Relaxed structures from a DFT study of an adatom of Ti on free-standing monolayer GaSe

They can include metastable forms and reference structures, such as a clean host or a free molecule. Learned potentials proposed many of the starting structures, and made any amorphous part.

A slab (Ga72Se72Ti, charge -1, net moment 1 μB), relaxed in HSE06:
145
Lattice="22.6561 0 0 -11.328 19.6207 0 0 0 21" pbc="T T F"
Se -0.008 2.216 7.349
Se -9.395 18.483 7.334
Se 5.621 18.484 7.336
Se 3.769 2.181 7.419
Se 7.551 2.185 7.406
Se 11.33 2.185 7.406
Se 15.113 2.18 7.418
Se 18.891 2.215 7.353
Se -1.887 5.452 7.445
Se 1.895 5.466 7.424
Se 5.669 5.461 7.413
Se 9.441 5.463 7.418
Se 13.212 5.46 7.413
Se 16.986 5.466 7.423
Se -3.778 8.733 7.416
Se 0.004 8.733 7.416
Se 3.787 8.74 7.427
Se 7.559 8.742 7.445
Se 11.322 8.742 7.444
Se 15.095 8.74 7.427
Se -5.675 11.999 7.436
Se -1.887 11.993 7.423
Se 1.901 11.999 7.436
Se -7.568 15.255 7.445
Se -3.777 15.258 7.416
Se 0.004 15.258 7.416
Se 3.794 15.256 7.446
Se -5.652 18.525 7.406
Se -1.887 18.53 7.4
Se 1.877 18.525 7.406
Se 5.688 12.028 7.46
Se 9.441 12.024 7.473
Se 13.194 12.027 7.459
Se 9.441 18.536 7.52
Se 7.655 15.35 7.709
Se 11.227 15.348 7.708
Ga 0.101 0.031 8.541
Ga 18.782 0.029 8.544
Ga 1.853 3.261 8.538
Ga 17.028 3.261 8.537
Ga -7.57 19.593 8.545
Ga 3.795 19.593 8.546
Ga 20.771 3.242 8.574
Ga 5.659 3.273 8.559
Ga 9.441 3.274 8.559
Ga 13.222 3.273 8.559
Ga -3.779 6.554 8.573
Ga 0.004 6.555 8.573
Ga 3.786 6.554 8.571
Ga 7.552 6.551 8.575
Ga 11.329 6.551 8.574
Ga 15.096 6.553 8.57
Ga -5.666 9.818 8.578
Ga -1.887 9.814 8.573
Ga 1.892 9.818 8.578
Ga 5.67 9.838 8.592
Ga 9.441 9.843 8.608
Ga 13.211 9.838 8.592
Ga -7.56 13.091 8.608
Ga -3.778 13.084 8.576
Ga 0.003 13.084 8.576
Ga 3.786 13.091 8.609
Ga -5.67 16.349 8.573
Ga 1.895 16.349 8.573
Ga -9.417 16.386 8.649
Ga -1.887 16.353 8.561
Ga 5.643 16.387 8.649
Ga -3.774 19.618 8.556
Ga -0.001 19.618 8.556
Ga 7.568 13.094 8.675
Ga 11.314 13.093 8.675
Ga 9.442 16.569 9.019
Ga 1.886 3.24 11.001
Ga 16.994 3.241 11
Ga -1.885 3.302 11.048
Ga 5.658 3.265 11.014
Ga 9.44 3.269 11.015
Ga 13.223 3.266 11.013
Ga 3.776 6.537 11.025
Ga 7.55 6.54 11.03
Ga 11.331 6.54 11.03
Ga 15.106 6.537 11.024
Ga -3.784 6.557 11.025
Ga 0.01 6.558 11.025
Ga -5.663 9.815 11.034
Ga -1.887 9.81 11.031
Ga 1.888 9.815 11.034
Ga 5.655 9.813 11.049
Ga 13.227 9.812 11.049
Ga -3.774 13.083 11.031
Ga -0.001 13.083 11.031
Ga -5.657 16.349 11.03
Ga 1.883 16.349 11.031
Ga -1.887 16.353 11.017
Ga 7.683 19.482 10.984
Ga 11.195 19.486 10.982
Ga -7.589 19.577 11.002
Ga -3.776 19.615 11.01
Ga 0 19.615 11.01
Ga 3.812 19.577 11.004
Ga 9.441 9.828 11.067
Ga -7.551 13.085 11.066
Ga 3.776 13.086 11.066
Ga 7.542 13.063 11.116
Ga 11.341 13.061 11.116
Ga -9.409 16.372 11.105
Ga 5.635 16.373 11.106
Ga 9.443 16.588 11.596
Se 3.77 2.16 12.147
Se 15.111 2.161 12.147
Se 7.551 2.179 12.162
Se 11.33 2.179 12.162
Se 1.891 5.435 12.158
Se 5.663 5.442 12.176
Se 9.441 5.445 12.175
Se 13.218 5.442 12.175
Se 16.99 5.435 12.159
Se -1.887 5.505 12.169
Se -3.778 8.73 12.187
Se 0.004 8.73 12.187
Se 3.766 8.707 12.187
Se 7.546 8.71 12.192
Se 11.335 8.71 12.192
Se 15.116 8.707 12.187
Se -5.65 11.987 12.192
Se -1.887 11.989 12.181
Se 1.875 11.987 12.192
Se 5.633 11.959 12.236
Se 13.25 11.957 12.236
Se -7.505 15.256 12.221
Se -3.762 15.263 12.177
Se -0.012 15.263 12.177
Se 3.73 15.256 12.221
Se -5.654 18.538 12.159
Se -1.888 18.534 12.167
Se 1.877 18.538 12.159
Se -9.425 18.554 12.204
Se 5.646 18.554 12.207
Se -0.021 2.301 12.313
Se 18.903 2.299 12.306
Se 9.441 11.97 12.268
Se 7.452 15.198 12.274
Se 11.432 15.195 12.275
Ti 20.768 0.414 12.707
Se 9.443 17.819 13.666

A slab (Ga72Se72Ti, charge +2, net moment 2 μB), relaxed in rev-vdW-DF2:
145
Lattice="22.7553 0 0 -11.3777 19.7067 0 0 0 21" pbc="T T F"
Se 0.001 2.237 7.438
Se -7.544 15.305 7.439
Se 7.546 15.305 7.438
Se 11.379 15.3 7.42
Se -9.457 18.626 7.419
Se 9.459 18.626 7.42
Se 3.806 2.208 7.488
Se 7.595 2.195 7.499
Se 11.379 2.193 7.5
Se 15.163 2.195 7.499
Se 18.951 2.208 7.488
Se -1.9 5.488 7.49
Se 1.902 5.488 7.49
Se 5.695 5.479 7.497
Se 9.485 5.474 7.5
Se 13.273 5.474 7.5
Se 17.063 5.479 7.498
Se 11.379 8.749 7.499
Se -3.792 8.759 7.497
Se 0.001 8.763 7.495
Se 3.794 8.759 7.496
Se 7.585 8.753 7.497
Se 15.172 8.753 7.498
Se -5.679 12.033 7.49
Se -1.892 12.042 7.495
Se 1.894 12.042 7.495
Se 5.681 12.033 7.49
Se 9.474 12.023 7.488
Se 13.284 12.023 7.488
Se -3.778 15.325 7.49
Se 0.001 15.328 7.497
Se 3.78 15.325 7.49
Se -5.666 18.615 7.487
Se -1.889 18.615 7.497
Se 1.892 18.615 7.497
Se 5.668 18.615 7.488
Ga 0.001 0.029 8.515
Ga -9.456 16.409 8.515
Ga 9.458 16.409 8.516
Ga 3.812 0.011 8.605
Ga 18.945 0.012 8.606
Ga 11.379 13.117 8.606
Ga 7.612 0.013 8.678
Ga 11.379 0.009 8.683
Ga 15.146 0.013 8.678
Ga -1.902 3.307 8.652
Ga 1.904 3.307 8.652
Ga 5.714 3.301 8.678
Ga 9.492 3.291 8.685
Ga 13.266 3.291 8.685
Ga 17.044 3.301 8.678
Ga 0.001 6.581 8.674
Ga 3.801 6.577 8.679
Ga 7.593 6.566 8.683
Ga 11.379 6.559 8.686
Ga 15.165 6.566 8.684
Ga 18.956 6.576 8.679
Ga -5.686 9.844 8.68
Ga 5.688 9.844 8.679
Ga 9.481 9.826 8.679
Ga 13.277 9.826 8.679
Ga -1.895 9.854 8.679
Ga 1.897 9.854 8.679
Ga -7.568 13.121 8.652
Ga -3.782 13.133 8.674
Ga 0.001 13.138 8.679
Ga 3.784 13.133 8.674
Ga 7.571 13.122 8.652
Ga -5.665 16.418 8.652
Ga -1.885 16.426 8.679
Ga 1.888 16.426 8.679
Ga 5.668 16.418 8.652
Ga 0.001 0.106 10.968
Ga -9.39 16.37 10.968
Ga 9.391 16.37 10.968
Ga 7.629 0.018 11.139
Ga 11.379 0.009 11.143
Ga 15.129 0.018 11.139
Ga 3.975 0.105 11.073
Ga 18.783 0.105 11.074
Ga -1.91 3.312 11.112
Ga 1.912 3.312 11.112
Ga 5.726 3.313 11.139
Ga 9.494 3.292 11.145
Ga 13.264 3.292 11.146
Ga 17.031 3.313 11.14
Ga -3.798 6.577 11.139
Ga 0.001 6.578 11.133
Ga 3.8 6.577 11.138
Ga 7.594 6.565 11.143
Ga 11.379 6.557 11.146
Ga 15.164 6.565 11.144
Ga -5.685 9.845 11.139
Ga 5.687 9.845 11.138
Ga 9.477 9.809 11.14
Ga 13.281 9.809 11.14
Ga -1.894 9.855 11.139
Ga 1.896 9.854 11.139
Ga 11.379 12.929 11.074
Ga -7.568 13.112 11.112
Ga -3.784 13.134 11.133
Ga 0.001 13.137 11.139
Ga 3.786 13.134 11.133
Ga 7.57 13.113 11.112
Ga -5.657 16.422 11.112
Ga -1.886 16.425 11.138
Ga 1.888 16.425 11.138
Ga 5.659 16.422 11.112
Se 11.378 15.364 12.18
Se -9.511 18.595 12.179
Se 9.514 18.594 12.179
Se 0.001 2.181 12.282
Se 3.798 2.206 12.32
Se 7.593 2.194 12.331
Se 11.379 2.191 12.333
Se 15.164 2.194 12.331
Se 18.959 2.206 12.32
Se -1.895 5.471 12.316
Se 1.897 5.471 12.316
Se 5.692 5.481 12.331
Se 9.483 5.474 12.333
Se 13.275 5.474 12.333
Se 17.066 5.481 12.332
Se -3.791 8.76 12.325
Se 0.001 8.757 12.323
Se 3.793 8.76 12.325
Se 7.581 8.754 12.332
Se 11.379 8.751 12.332
Se 15.176 8.754 12.332
Se -5.691 12.046 12.317
Se -1.897 12.045 12.323
Se 1.899 12.044 12.322
Se 5.693 12.046 12.316
Se 9.471 12.032 12.32
Se 13.287 12.032 12.321
Se -7.592 15.333 12.281
Se -3.795 15.33 12.316
Se 0.001 15.327 12.325
Se 3.797 15.33 12.316
Se 7.594 15.333 12.282
Se -5.672 18.609 12.32
Se -1.889 18.611 12.331
Se 1.891 18.611 12.331
Se 5.674 18.608 12.32
Ti 11.38 17.518 13.581

A slab (Ga72Se72Ti, charge +1, net moment 1 μB), relaxed in rev-vdW-DF2:
145
Lattice="22.7553 0 0 -11.3777 19.7067 0 0 0 21" pbc="T T F"
Se 5.62 18.572 7.743
Se 3.778 2.183 7.899
Se 7.569 2.187 7.883
Se 11.367 2.192 7.868
Se 15.167 2.202 7.891
Se 18.95 2.2 7.863
Se -1.903 5.465 7.933
Se 1.883 5.464 7.899
Se 5.677 5.467 7.887
Se 9.468 5.47 7.867
Se 13.26 5.474 7.856
Se 17.061 5.48 7.914
Se 3.783 8.745 7.883
Se 7.575 8.748 7.867
Se -3.793 8.759 7.883
Se -0.004 8.757 7.881
Se 11.37 8.754 7.86
Se 15.17 8.766 7.851
Se -5.687 12.044 7.874
Se -1.896 12.041 7.877
Se 1.894 12.037 7.871
Se 5.685 12.032 7.868
Se 9.475 12.031 7.856
Se 13.28 12.039 7.851
Se -7.585 15.327 7.883
Se -3.794 15.328 7.877
Se -0.005 15.325 7.866
Se 3.785 15.311 7.858
Se 7.595 15.318 7.891
Se 11.38 15.32 7.914
Se -9.493 18.61 7.932
Se -5.692 18.608 7.881
Se -1.902 18.613 7.871
Se 1.879 18.613 7.858
Se 9.483 18.596 7.865
Se -0.048 2.162 7.994
Ga 11.37 0.003 9.049
Ga 1.883 3.277 9.044
Ga 11.365 6.568 9.043
Ga 15.134 6.59 9.042
Ga 9.474 9.843 9.043
Ga 13.269 9.85 9.034
Ga 3.791 13.13 9.049
Ga 11.378 13.096 9.042
Ga 1.893 16.42 9.038
Ga 5.671 16.429 9.016
Ga 3.79 19.687 9.017
Ga 7.485 19.65 8.957
Ga 5.687 3.286 9.07
Ga 9.473 3.286 9.053
Ga 13.251 3.296 9.051
Ga 17.069 3.28 9.053
Ga 20.791 3.283 9.102
Ga -3.804 6.591 9.083
Ga 0.002 6.587 9.076
Ga 3.794 6.567 9.07
Ga 7.582 6.567 9.056
Ga 5.687 9.845 9.053
Ga -1.899 9.859 9.063
Ga 1.894 9.857 9.059
Ga 17.057 9.855 9.052
Ga -3.791 13.139 9.056
Ga 0.002 13.139 9.052
Ga 7.584 13.112 9.051
Ga 15.168 13.129 9.052
Ga -9.468 16.401 9.083
Ga -5.685 16.417 9.063
Ga -1.894 16.423 9.052
Ga 9.479 16.426 9.054
Ga 11.343 19.648 9.102
Ga -7.568 19.699 9.076
Ga -3.79 19.703 9.059
Ga 19.047 0.049 11.409
Ga 11.391 0.004 11.507
Ga 5.703 3.293 11.531
Ga 9.475 3.288 11.512
Ga 13.239 3.301 11.508
Ga 2.015 3.353 11.5
Ga 16.961 3.356 11.525
Ga -3.813 6.615 11.538
Ga 0.023 6.626 11.528
Ga 3.807 6.577 11.531
Ga 7.586 6.569 11.514
Ga 11.362 6.569 11.502
Ga 15.113 6.62 11.494
Ga 5.689 9.845 11.512
Ga 9.474 9.84 11.502
Ga 13.268 9.849 11.494
Ga -1.894 9.871 11.523
Ga 1.906 9.878 11.517
Ga 17.056 9.864 11.511
Ga -3.785 13.142 11.514
Ga 0.009 13.147 11.511
Ga 3.803 13.147 11.507
Ga 7.582 13.099 11.509
Ga 11.394 13.062 11.494
Ga 15.174 13.123 11.512
Ga 9.492 16.294 11.526
Ga -9.451 16.382 11.539
Ga -5.672 16.415 11.523
Ga -1.883 16.425 11.511
Ga 1.906 16.427 11.497
Ga 5.695 16.452 11.478
Ga -7.524 19.697 11.528
Ga -3.767 19.702 11.517
Ga 3.821 19.697 11.478
Ga 20.788 3.403 11.567
Ga 11.445 19.585 11.567
Se 5.75 18.647 12.648
Se 3.793 2.182 12.733
Se 7.585 2.185 12.703
Se 11.366 2.191 12.695
Se 15.134 2.181 12.685
Se 1.89 5.478 12.733
Se 5.692 5.476 12.711
Se 9.476 5.474 12.694
Se 13.256 5.485 12.692
Se 17.002 5.546 12.681
Se -1.867 5.567 12.732
Se -3.799 8.79 12.712
Se 0.015 8.796 12.714
Se 3.789 8.76 12.703
Se 7.582 8.753 12.694
Se 11.374 8.756 12.679
Se 15.154 8.781 12.695
Se -5.683 12.046 12.694
Se 5.684 12.032 12.695
Se 9.482 12.021 12.692
Se 13.286 12.017 12.696
Se -1.887 12.056 12.698
Se 1.909 12.062 12.696
Se 11.409 15.235 12.683
Se -7.561 15.306 12.713
Se -3.776 15.328 12.698
Se 0.016 15.336 12.689
Se 3.814 15.348 12.672
Se 7.56 15.301 12.686
Se -9.386 18.59 12.733
Se -5.649 18.606 12.714
Se -1.873 18.613 12.696
Se 1.924 18.62 12.672
Se -0.053 2.159 12.791
Se 18.86 2.671 13.086
Se 9.847 18.281 13.085
Ti 20.518 0.897 13.257

A slab (Ga72Se72Ti), relaxed in r2SCAN+rVV10:
145
Lattice="22.5035 0 0 -11.2517 19.4886 0 0 0 21" pbc="T T F"
Se 0.007 2.19 7.291
Se 18.746 2.19 7.291
Se -9.314 18.356 7.261
Se 5.563 18.356 7.261
Se 9.377 18.406 7.316
Se 3.762 2.17 7.363
Se 7.506 2.172 7.374
Se 11.247 2.172 7.374
Se 14.991 2.17 7.364
Se -1.875 5.419 7.369
Se 1.888 5.424 7.391
Se 5.636 5.43 7.391
Se 9.377 5.432 7.398
Se 13.118 5.43 7.391
Se 16.865 5.424 7.391
Se -3.755 8.66 7.39
Se 0.005 8.66 7.39
Se 3.766 8.676 7.411
Se 7.509 8.687 7.426
Se 11.244 8.687 7.426
Se 14.988 8.676 7.411
Se -5.634 11.903 7.403
Se -1.875 11.897 7.393
Se 1.884 11.903 7.404
Se 5.649 11.942 7.429
Se 9.377 11.942 7.429
Se 13.104 11.942 7.428
Se -7.5 15.139 7.384
Se -3.747 15.142 7.379
Se -0.003 15.142 7.379
Se 3.75 15.139 7.384
Se -5.602 18.393 7.359
Se -1.875 18.399 7.364
Se 1.852 18.393 7.359
Se 7.576 15.232 7.591
Se 11.177 15.232 7.59
Ga -11.184 19.477 8.387
Ga 7.433 19.478 8.388
Ga 1.861 3.232 8.486
Ga 16.892 3.232 8.486
Ga 20.628 3.229 8.477
Ga 5.634 3.255 8.533
Ga 9.377 3.257 8.54
Ga 13.119 3.255 8.533
Ga -3.75 6.495 8.539
Ga 0 6.495 8.539
Ga -5.624 16.229 8.532
Ga -1.875 16.235 8.532
Ga 1.874 16.229 8.532
Ga -7.5 19.466 8.485
Ga -3.743 19.486 8.526
Ga -0.007 19.486 8.526
Ga 3.749 19.466 8.485
Ga 3.764 6.506 8.557
Ga 7.505 6.514 8.565
Ga 11.248 6.514 8.565
Ga 14.989 6.506 8.557
Ga -1.875 9.736 8.552
Ga 1.877 9.743 8.562
Ga 16.876 9.743 8.562
Ga 5.634 9.773 8.582
Ga 9.377 9.782 8.592
Ga 13.119 9.773 8.581
Ga -7.503 12.995 8.574
Ga -3.751 12.984 8.551
Ga 0 12.984 8.551
Ga 3.752 12.995 8.575
Ga 7.518 13.011 8.628
Ga 11.235 13.011 8.628
Ga -9.339 16.261 8.568
Ga 5.588 16.261 8.569
Ga 9.377 16.445 8.827
Ga 7.535 19.246 10.79
Ga 11.218 19.246 10.79
Ga 1.92 3.21 10.925
Ga 16.834 3.21 10.924
Ga -1.875 3.256 10.914
Ga -7.499 19.457 10.917
Ga 3.749 19.457 10.917
Ga 5.637 3.251 10.964
Ga 9.377 3.254 10.972
Ga 13.116 3.251 10.964
Ga 0.003 6.48 10.969
Ga 3.756 6.487 10.989
Ga 7.503 6.509 10.996
Ga 11.25 6.509 10.996
Ga 14.997 6.487 10.989
Ga 18.751 6.481 10.969
Ga -1.875 9.725 10.985
Ga 1.873 9.735 10.993
Ga 16.88 9.735 10.993
Ga 5.628 9.767 11.015
Ga 9.377 9.783 11.027
Ga 13.125 9.766 11.015
Ga -7.498 12.993 11.007
Ga -3.748 12.981 10.982
Ga -0.002 12.981 10.982
Ga 3.748 12.993 11.007
Ga 7.52 13.035 11.048
Ga 11.233 13.034 11.048
Ga -9.337 16.242 11
Ga -5.617 16.229 10.965
Ga -1.875 16.235 10.964
Ga 1.866 16.229 10.966
Ga 5.587 16.242 11
Ga -3.744 19.484 10.956
Ga -0.007 19.484 10.956
Ga 9.377 16.726 11.366
Se -0.045 2.099 12.11
Se 3.756 2.135 12.101
Se 14.997 2.135 12.101
Se 18.799 2.099 12.11
Se 7.502 2.16 12.124
Se 11.251 2.16 12.124
Se -1.875 5.383 12.12
Se 1.865 5.36 12.118
Se 5.628 5.404 12.146
Se 9.377 5.412 12.147
Se 13.125 5.404 12.146
Se 16.888 5.36 12.118
Se -3.749 8.634 12.145
Se -0.001 8.634 12.145
Se -1.875 11.891 12.142
Se -3.742 15.152 12.13
Se -0.009 15.152 12.13
Se -9.361 18.429 12.102
Se -5.619 18.405 12.104
Se -1.875 18.403 12.123
Se 1.869 18.405 12.104
Se 5.61 18.429 12.102
Se 3.746 8.649 12.155
Se 15.008 8.649 12.154
Se 7.5 8.668 12.166
Se 11.253 8.668 12.166
Se -5.616 11.897 12.152
Se 1.866 11.897 12.152
Se 5.621 11.928 12.184
Se 9.377 11.931 12.223
Se 13.132 11.928 12.183
Se -7.467 15.157 12.161
Se 3.717 15.157 12.162
Se 7.48 15.219 12.156
Se 11.273 15.219 12.156
Ti 20.629 0.218 12.496
Se 9.377 17.786 13.739

A slab (Ga72Se72Ti), relaxed in rev-vdW-DF2:
145
Lattice="22.7553 0 0 -11.3777 19.7067 0 0 0 21" pbc="T T F"
Se -9.409 18.554 7.218
Se 5.617 18.554 7.218
Se 0.005 2.219 7.252
Se 3.806 2.194 7.334
Se 7.591 2.195 7.348
Se 11.372 2.195 7.348
Se 15.157 2.193 7.334
Se 18.957 2.22 7.25
Se -5.661 18.596 7.328
Se -1.896 18.602 7.337
Se 1.868 18.595 7.327
Se 9.481 18.617 7.263
Se -1.896 5.476 7.353
Se 1.909 5.487 7.37
Se 5.699 5.491 7.369
Se 9.481 5.494 7.376
Se 13.264 5.491 7.369
Se 17.053 5.487 7.37
Se -3.797 8.754 7.372
Se 0.004 8.754 7.372
Se 3.808 8.772 7.392
Se 7.593 8.785 7.405
Se 11.37 8.785 7.405
Se 15.155 8.772 7.392
Se -5.696 12.032 7.381
Se -1.896 12.025 7.372
Se 1.903 12.032 7.381
Se 5.712 12.075 7.408
Se 9.481 12.076 7.41
Se 13.25 12.075 7.408
Se -7.582 15.304 7.357
Se -3.788 15.306 7.353
Se -0.005 15.306 7.353
Se 3.789 15.304 7.356
Se 7.658 15.402 7.554
Se 11.304 15.402 7.554
Ga -11.303 19.693 8.362
Ga 7.51 19.693 8.362
Ga 1.879 3.264 8.468
Ga 5.698 3.291 8.526
Ga 9.481 3.293 8.535
Ga 13.265 3.291 8.526
Ga 17.084 3.263 8.467
Ga 20.859 3.257 8.471
Ga -3.792 6.566 8.54
Ga -0.001 6.566 8.54
Ga -3.793 13.126 8.548
Ga 0 13.126 8.548
Ga -5.685 16.408 8.523
Ga -1.896 16.414 8.526
Ga 1.893 16.408 8.523
Ga -7.583 19.679 8.468
Ga -3.785 19.702 8.518
Ga -0.008 19.702 8.518
Ga 3.79 19.679 8.468
Ga 3.807 6.578 8.557
Ga 7.589 6.587 8.563
Ga 11.373 6.587 8.563
Ga 15.156 6.578 8.557
Ga -1.896 9.841 8.554
Ga 1.898 9.849 8.562
Ga 17.065 9.849 8.562
Ga 5.697 9.883 8.581
Ga 9.481 9.893 8.591
Ga 13.265 9.883 8.581
Ga -7.585 13.138 8.57
Ga 3.792 13.138 8.57
Ga 7.602 13.163 8.623
Ga 11.361 13.163 8.624
Ga -9.442 16.442 8.555
Ga 5.65 16.442 8.555
Ga 9.481 16.638 8.799
Ga 7.638 19.438 10.793
Ga 11.326 19.437 10.794
Ga 1.943 3.236 10.936
Ga 17.02 3.235 10.935
Ga 20.859 3.279 10.939
Ga -7.584 19.671 10.927
Ga 3.791 19.67 10.927
Ga 5.7 3.285 10.984
Ga 9.482 3.289 10.993
Ga 13.263 3.285 10.983
Ga 0.002 6.546 10.996
Ga 18.961 6.546 10.996
Ga 3.798 6.556 11.015
Ga 7.587 6.581 11.021
Ga 11.376 6.581 11.021
Ga 15.165 6.556 11.015
Ga -1.896 9.829 11.013
Ga 1.894 9.84 11.02
Ga 17.069 9.84 11.02
Ga 5.692 9.877 11.041
Ga 13.271 9.877 11.041
Ga -7.581 13.137 11.029
Ga -3.79 13.123 11.006
Ga -0.002 13.123 11.006
Ga 3.789 13.137 11.029
Ga -9.442 16.425 11.015
Ga -5.679 16.409 10.983
Ga -1.896 16.414 10.983
Ga 1.887 16.409 10.983
Ga 5.649 16.425 11.015
Ga -3.785 19.699 10.974
Ga -0.007 19.699 10.974
Ga 9.481 9.894 11.052
Ga 7.607 13.194 11.072
Ga 11.356 13.194 11.072
Ga 9.481 16.924 11.37
Se 3.798 2.152 12.136
Se 15.165 2.151 12.136
Se -9.466 18.636 12.13
Se -5.684 18.61 12.138
Se 1.892 18.61 12.138
Se 5.674 18.636 12.129
Se -0.053 2.106 12.162
Se 19.016 2.107 12.163
Se 7.586 2.181 12.163
Se 11.377 2.181 12.163
Se -1.896 5.432 12.164
Se 1.884 5.407 12.159
Se 17.078 5.407 12.159
Se 5.692 5.461 12.189
Se 9.481 5.471 12.19
Se 13.271 5.461 12.189
Se -3.792 8.725 12.192
Se -0.001 8.725 12.192
Se 3.788 8.744 12.2
Se 15.175 8.744 12.2
Se 7.585 8.766 12.211
Se 11.378 8.766 12.211
Se -5.68 12.029 12.196
Se -1.896 12.022 12.186
Se 1.887 12.029 12.196
Se 5.687 12.067 12.224
Se 13.276 12.067 12.224
Se -7.552 15.327 12.198
Se -3.784 15.321 12.169
Se -0.008 15.321 12.169
Se 3.76 15.327 12.198
Se 7.569 15.408 12.2
Se 11.394 15.408 12.199
Se -1.896 18.607 12.161
Se 9.481 12.07 12.263
Ti 20.859 0.243 12.506
Se 9.481 18.042 13.782

A slab (Ga72Se72Ti, charge -1, net moment 1 μB), relaxed in rev-vdW-DF2:
145
Lattice="22.7553 0 0 -11.3777 19.7067 0 0 0 21" pbc="T T F"
Se -9.408 18.558 7.042
Se 5.615 18.557 7.042
Se 0.001 2.212 7.102
Se 18.962 2.212 7.101
Se -5.657 18.594 7.136
Se -1.896 18.599 7.143
Se 1.864 18.594 7.136
Se 9.481 18.636 7.081
Se 3.799 2.196 7.163
Se 7.589 2.199 7.165
Se 11.374 2.199 7.165
Se 15.164 2.196 7.163
Se -1.896 5.46 7.194
Se 1.907 5.47 7.21
Se 5.697 5.492 7.193
Se 9.481 5.499 7.196
Se 13.266 5.492 7.193
Se 17.056 5.47 7.21
Se -3.796 8.741 7.194
Se 0.004 8.741 7.194
Se 3.805 8.764 7.213
Se 7.593 8.79 7.223
Se 11.37 8.789 7.223
Se 15.157 8.764 7.214
Se -5.692 12.023 7.191
Se -1.896 12.014 7.187
Se 1.9 12.023 7.191
Se 5.709 12.07 7.221
Se 9.481 12.087 7.228
Se 13.253 12.07 7.221
Se -7.577 15.303 7.168
Se -3.786 15.3 7.164
Se -0.006 15.3 7.164
Se 3.785 15.303 7.168
Se 7.641 15.397 7.294
Se 11.322 15.397 7.294
Ga -11.315 19.679 8.218
Ga 7.522 19.68 8.216
Ga 1.868 3.247 8.329
Ga 17.095 3.247 8.329
Ga 20.859 3.244 8.34
Ga 5.691 3.289 8.347
Ga 9.481 3.296 8.35
Ga 13.272 3.289 8.348
Ga -5.687 16.406 8.332
Ga -1.896 16.41 8.333
Ga 1.894 16.406 8.332
Ga -7.582 19.675 8.286
Ga -3.784 19.7 8.326
Ga -0.009 19.7 8.326
Ga 3.789 19.675 8.286
Ga -0.003 6.554 8.374
Ga 3.8 6.572 8.384
Ga 7.587 6.594 8.381
Ga 11.376 6.594 8.381
Ga 15.163 6.572 8.385
Ga 18.966 6.554 8.374
Ga -1.896 9.829 8.372
Ga 1.895 9.843 8.379
Ga 17.068 9.843 8.379
Ga 5.694 9.886 8.397
Ga 9.481 9.909 8.405
Ga 13.269 9.886 8.397
Ga -7.583 13.137 8.376
Ga -3.793 13.118 8.358
Ga 0 13.118 8.358
Ga 3.79 13.137 8.376
Ga 7.596 13.202 8.423
Ga 11.367 13.202 8.423
Ga -9.464 16.431 8.36
Ga 5.672 16.431 8.36
Ga 9.481 16.605 8.641
Ga 7.541 19.375 10.662
Ga 11.421 19.374 10.663
Ga -7.544 19.666 10.743
Ga 3.752 19.666 10.743
Ga 1.881 3.168 10.797
Ga 17.082 3.168 10.798
Ga 5.691 3.285 10.804
Ga 9.481 3.293 10.808
Ga 13.271 3.285 10.804
Ga 20.859 3.251 10.811
Ga 0.001 6.535 10.829
Ga 3.786 6.544 10.842
Ga 15.177 6.544 10.842
Ga 18.962 6.535 10.829
Ga 7.586 6.593 10.839
Ga 11.377 6.593 10.839
Ga -1.896 9.818 10.832
Ga 1.893 9.836 10.836
Ga 17.07 9.836 10.836
Ga -7.58 13.134 10.834
Ga -3.791 13.115 10.816
Ga -0.002 13.115 10.816
Ga 3.788 13.134 10.834
Ga -9.457 16.409 10.828
Ga -5.677 16.405 10.791
Ga -1.896 16.41 10.791
Ga 1.884 16.405 10.791
Ga 5.665 16.409 10.828
Ga -3.775 19.698 10.781
Ga -0.017 19.698 10.781
Ga 5.693 9.891 10.856
Ga 9.481 9.925 10.864
Ga 13.27 9.891 10.857
Ga 7.614 13.274 10.878
Ga 11.349 13.274 10.878
Ga 9.481 17.202 11.182
Se -0.078 2.092 12.031
Se 3.809 2.143 11.959
Se 15.154 2.143 11.959
Se 19.041 2.093 12.031
Se 7.589 2.18 11.972
Se 11.374 2.181 11.973
Se -1.896 5.442 11.995
Se 1.883 5.388 11.98
Se 17.08 5.388 11.98
Se 5.696 5.464 12.007
Se 9.481 5.477 12.003
Se 13.267 5.464 12.007
Se -3.795 8.726 12.012
Se 0.003 8.726 12.012
Se 3.79 8.745 12.014
Se 15.173 8.745 12.014
Se 7.589 8.78 12.024
Se 11.374 8.78 12.024
Se -5.679 12.026 12.007
Se -1.896 12.016 11.995
Se 1.887 12.026 12.007
Se 5.698 12.087 12.021
Se 13.265 12.087 12.02
Se -7.546 15.319 11.999
Se -3.781 15.313 11.976
Se -0.012 15.313 11.976
Se 3.754 15.319 11.999
Se 7.603 15.472 12.009
Se 11.359 15.472 12.009
Se -9.373 18.609 11.972
Se -5.65 18.602 11.953
Se -1.896 18.602 11.97
Se 1.857 18.602 11.953
Se 5.581 18.609 11.973
Se 9.481 12.107 12.053
Ti 20.858 0.026 12.29
Se 9.481 18.188 13.958
